Relaxed structures from a DFT study of a free-standing (112) film of 12 cation layers cut from tetragonal (P42/nmc) HfO2; indexed on a 3.6 × 3.6 × 5.2 Å cell, bare

They can include metastable forms, forms that only their symmetry keeps from distorting, and reference structures, such as a clean host or a free molecule. Many lattices were held, and may come from another functional. Learned potentials proposed many of the starting structures, and made any amorphous part.

A film (24 Hf and 48 O atoms), relaxed in r2SCAN+rVV10:
72
Lattice="5.0421 0 0 0 7.2123 0 0 0 35.2" pbc="T T F"
O 0.957 1.285 7.029
O 3.802 5.642 6.998
O 1.366 5.732 7.174
Hf 2.605 4.061 7.438
Hf 2.53 0.173 7.474
O 3.439 2.166 7.546
O 0.809 3.662 8.33
Hf 0.07 5.604 8.744
Hf 0.097 1.827 8.779
O 3.861 0.073 9.105
O 1.363 0.119 9.208
O 3.326 4.47 9.201
O 3.857 2.207 10.57
O 0.765 5.023 10.619
O 1.338 2.291 10.691
Hf 2.614 0.512 10.881
Hf 2.574 3.947 11.04
O 3.286 5.9 11.486
O 0.774 0.184 11.925
Hf 0.074 2.115 12.4
Hf 0.068 5.603 12.536
O 3.849 3.779 12.724
O 3.288 1.079 12.778
O 1.327 3.892 12.812
O 0.754 1.565 14.245
O 3.852 5.95 14.213
O 1.328 6.056 14.331
Hf 2.593 4.25 14.482
Hf 2.584 0.517 14.603
O 3.275 2.449 15.115
O 0.771 3.938 15.554
Hf 0.071 5.875 16.054
Hf 0.061 2.149 16.175
O 3.843 0.325 16.314
O 1.32 0.451 16.439
O 3.289 4.82 16.394
O 3.845 2.477 17.826
O 0.771 5.331 17.881
O 1.321 2.6 17.987
Hf 2.597 0.788 18.088
Hf 2.584 4.278 18.215
O 3.318 6.205 18.698
O 0.844 0.469 19.265
Hf 0.067 2.417 19.703
Hf 0.044 5.913 19.827
O 3.854 4.073 19.896
O 3.335 1.314 19.996
O 1.336 4.261 20.105
O 3.833 6.177 21.448
O 0.778 1.976 21.523
Hf 2.641 4.544 21.71
Hf 2.521 0.847 21.791
O 1.308 6.33 21.764
O 3.371 2.724 22.182
O 1.218 4.13 23.177
O 3.82 0.528 23.363
Hf 4.923 2.571 23.509
Hf 0.166 6.236 23.513
O 3.822 4.73 23.676
O 1.263 1.036 23.776
O 1.698 6.034 24.855
O 3.429 2.426 24.992
Hf 2.395 4.174 25.13
Hf 2.681 0.579 25.251
O 0.652 3.281 25.606
O 4.431 6.847 25.702
O 3.024 4.233 26.986
O 1.99 0.489 27.091
Hf 4.786 3.55 27.389
Hf 0.197 7.129 27.5
O 4.67 1.721 28.145
O 0.307 5.271 28.202

A film (24 Hf and 48 O atoms), relaxed in r2SCAN+rVV10:
72
Lattice="5.0421 0 0 0 7.2123 0 0 0 34.3" pbc="T T F"
O 0.99 1.272 7.045
O 3.835 5.629 7.015
O 1.399 5.718 7.189
Hf 2.563 0.159 7.491
Hf 2.638 4.047 7.456
O 3.472 2.152 7.563
O 0.841 3.648 8.346
Hf 0.13 1.812 8.796
Hf 0.103 5.59 8.76
O 3.894 0.059 9.123
O 1.396 0.104 9.224
O 3.357 4.457 9.219
O 3.89 2.194 10.588
O 0.796 5.008 10.636
O 1.37 2.276 10.705
Hf 2.646 0.498 10.899
Hf 2.607 3.932 11.059
O 3.316 5.886 11.505
O 0.802 0.171 11.938
Hf 0.106 2.1 12.415
Hf 0.102 5.587 12.55
O 3.881 3.766 12.745
O 3.315 1.069 12.795
O 1.36 3.873 12.827
O 3.884 5.942 14.232
O 0.782 1.546 14.263
O 1.361 6.042 14.335
Hf 2.623 4.236 14.502
Hf 2.618 0.501 14.625
O 3.3 2.434 15.142
O 0.785 3.926 15.551
Hf 0.1 5.862 16.056
Hf 0.099 2.128 16.187
O 3.879 0.316 16.348
O 1.362 0.422 16.443
O 3.304 4.82 16.414
O 3.882 2.482 17.859
O 0.783 5.296 17.888
O 1.358 2.588 17.955
Hf 2.619 0.777 18.116
Hf 2.622 4.255 18.247
O 3.305 6.19 18.753
O 0.779 0.47 19.161
Hf 0.096 2.403 19.677
Hf 0.102 5.881 19.8
O 3.303 1.358 20.039
O 3.882 4.075 19.969
O 1.363 4.174 20.07
O 0.794 1.836 21.507
O 3.881 6.243 21.475
O 1.359 6.35 21.558
Hf 2.622 4.53 21.752
Hf 2.627 0.804 21.888
O 3.321 2.733 22.366
O 0.796 4.231 22.799
Hf 0.085 6.185 23.245
Hf 0.124 2.407 23.403
O 3.89 0.628 23.598
O 1.368 0.71 23.713
O 3.317 5.108 23.666
O 3.917 2.8 25.078
O 0.836 5.661 25.084
O 1.373 2.845 25.18
Hf 2.65 1.092 25.506
Hf 2.624 4.526 25.543
O 3.361 6.468 25.957
O 0.954 0.753 26.743
Hf 0.042 2.745 26.81
Hf 0.116 6.071 26.848
O 3.92 4.399 27.114
O 3.513 1.631 27.257
O 1.314 4.488 27.285

A film (24 Hf and 48 O atoms), relaxed in r2SCAN+rVV10 with its symmetry held:
72
Lattice="5.0421 0 0 0 7.2123 0 0 0 34.1" pbc="T T F"
O 1.321 1.975 6.993
O 3.721 5.581 6.993
O 3.739 2.251 7.241
O 1.303 5.857 7.241
Hf 2.462 0.348 7.388
Hf 2.58 3.954 7.388
Hf 0.018 2.123 8.75
Hf 5.024 5.729 8.75
O 3.85 0.218 8.832
O 1.192 3.824 8.832
O 1.335 0.497 9.093
O 3.707 4.103 9.093
O 4.045 1.985 10.576
O 0.997 5.591 10.576
Hf 2.615 0.55 10.831
Hf 2.427 4.156 10.831
O 1.482 2.361 11.004
O 3.56 5.968 11.004
O 1.268 0.252 12.377
O 3.774 3.858 12.377
Hf 0.04 2.268 12.514
Hf 5.002 5.875 12.514
O 3.786 0.655 12.719
O 1.256 4.261 12.719
O 1.307 2.127 14.16
O 3.735 5.733 14.16
Hf 2.506 0.462 14.358
Hf 2.536 4.068 14.358
O 3.826 2.476 14.518
O 1.216 6.082 14.518
O 3.794 0.354 15.973
O 1.248 3.961 15.973
Hf 0.012 2.323 16.146
Hf 5.03 5.929 16.146
O 1.282 0.707 16.315
O 3.76 4.313 16.315
O 3.803 2.193 17.785
O 1.239 5.8 17.785
Hf 2.533 0.578 17.954
Hf 2.509 4.184 17.954
O 1.273 2.546 18.127
O 3.769 6.153 18.127
O 1.305 0.425 19.582
O 3.737 4.031 19.582
Hf 5.027 2.439 19.742
Hf 0.015 6.045 19.742
O 3.828 0.774 19.94
O 1.214 4.38 19.94
O 1.265 2.246 21.381
O 3.777 5.852 21.381
Hf 2.561 0.632 21.586
Hf 2.481 4.238 21.586
O 3.789 2.648 21.723
O 1.253 6.255 21.723
O 4.003 0.539 23.096
O 1.039 4.145 23.096
Hf 0.094 2.351 23.269
Hf 4.948 5.957 23.269
O 1.524 0.916 23.524
O 3.518 4.522 23.524
O 3.856 2.404 25.007
O 1.186 6.01 25.007
O 1.329 2.683 25.268
O 3.713 6.289 25.268
Hf 2.539 0.777 25.35
Hf 2.503 4.384 25.35
Hf 4.983 2.553 26.712
Hf 0.059 6.159 26.712
O 1.218 0.65 26.859
O 3.824 4.256 26.859
O 3.842 0.926 27.107
O 1.2 4.532 27.107
